Relaxed crystal structures

RhTe2 (P-3m1), relaxed in optB86b-vdW:
{"group": "P-3m1", "cell": {"a": 3.934, "c": 5.395}, "sites": [["Rh", "1a", 0, 0, 0], ["Te", "2d", "1/3", "2/3", 0.2563]]}

AuGeTe (Pmn21), relaxed in optB86b-vdW:
{"group": "Pmn2_1", "cell": {"a": 4.208, "b": 8.28, "c": 4.407}, "sites": [["Au", "2a", 0, 0.1922, 0], ["Ge", "2a", 0, 0.8908, 0.2044], ["Te", "2a", 0, 0.6509, 0.7844]]}

NaCu2Te2 (P-3m1), relaxed in optB86b-vdW:
{"group": "P-3m1", "cell": {"a": 4.121, "c": 7.973}, "sites": [["Na", "1a", 0, 0, 0], ["Cu", "2d", "1/3", "2/3", 0.4082], ["Te", "2d", "1/3", "2/3", 0.7328]]}

RhIr2Te6 (C2/m), relaxed in optB86b-vdW:
{"group": "C2/m", "cell": {"a": 20.082, "b": 4.033, "c": 5.373, "beta": 90.54}, "sites": [["Rh", "2a", 0, 0, 0], ["Ir", "4i", 0.3404, 0, 0.5035], ["Te", "4i", 0.1205, 0, 0.2118], ["Te", "4i", 0.2194, 0, 0.7427], ["Te", "4i", 0.4557, 0, 0.279]]}

NaCu2Te2 (P-3m1), relaxed in LDA:
{"group": "P-3m1", "cell": {"a": 4.017, "c": 7.841}, "sites": [["Na", "1a", 0, 0, 0], ["Cu", "2d", "1/3", "2/3", 0.4088], ["Te", "2d", "1/3", "2/3", 0.7312]]}

AuGeTe (Pmn21), relaxed in LDA:
{"group": "Pmn2_1", "cell": {"a": 4.12, "b": 7.989, "c": 4.39}, "sites": [["Au", "2a", 0, 0.1933, 0], ["Ge", "2a", 0, 0.8892, 0.2035], ["Te", "2a", 0, 0.6473, 0.7806]]}

PbPt2Te3 (P-3m1), relaxed in optB86b-vdW:
{"group": "P-3m1", "cell": {"a": 8.052, "c": 5.562}, "sites": [["Pb", "2d", "1/3", "2/3", 0.3036], ["Pt", "1a", 0, 0, 0], ["Pt", "3e", 0.5, 0, 0], ["Te", "6i", 0.1704, 0.8296, 0.754]]}

Rh2IrTe6 (C2/m), relaxed in optB86b-vdW:
{"group": "C2/m", "cell": {"a": 20.119, "b": 4.026, "c": 5.342, "beta": 90.5}, "sites": [["Rh", "4i", 0.3405, 0, 0.5032], ["Ir", "2a", 0, 0, 0], ["Te", "4i", 0.1214, 0, 0.2108], ["Te", "4i", 0.2197, 0, 0.7431], ["Te", "4i", 0.4551, 0, 0.2791]]}

IrTe2 (P-3m1), relaxed in optB86b-vdW:
{"group": "P-3m1", "cell": {"a": 3.96, "c": 5.416}, "sites": [["Ir", "1a", 0, 0, 0], ["Te", "2d", "1/3", "2/3", 0.2544]]}

AgBiTe2 (R-3m), relaxed in optB86b-vdW:
{"group": "R-3m", "cell": {"a": 4.396, "c": 20.892}, "sites": [["Ag", "3a", 0, 0, 0], ["Bi", "3b", 0, 0, 0.5], ["Te", "6c", 0, 0, 0.257]]}

AgSbTe2 (R-3m), relaxed in optB86b-vdW:
{"group": "R-3m", "cell": {"a": 4.327, "c": 20.674}, "sites": [["Ag", "3a", 0, 0, 0], ["Sb", "3b", 0, 0, 0.5], ["Te", "6c", 0, 0, 0.2552]]}

CuNbTe2 (P21/m), relaxed in optB86b-vdW:
{"group": "P2_1/m", "cell": {"a": 6.735, "b": 3.805, "c": 7.298, "beta": 107.61}, "sites": [["Cu", "2e", 0.1071, 0.25, 0.091], ["Nb", "2e", 0.3262, 0.25, 0.5056], ["Te", "2e", 0.5105, 0.25, 0.21], ["Te", "2e", 0.9961, 0.25, 0.7056]]}

AuSnTe (Pca21), relaxed in optB86b-vdW:
{"group": "Pca2_1", "cell": {"a": 6.792, "b": 6.826, "c": 6.787}, "sites": [["Au", "4a", 0.0084, 0.2403, 0], ["Sn", "4a", 0.1191, 0.1245, 0.3764], ["Te", "4a", 0.1303, 0.6252, 0.1253]]}

NaAg2Te2 (P-3m1), relaxed in optB86b-vdW:
{"group": "P-3m1", "cell": {"a": 4.417, "c": 7.956}, "sites": [["Na", "1a", 0, 0, 0], ["Ag", "2d", "1/3", "2/3", 0.3982], ["Te", "2d", "1/3", "2/3", 0.755]]}
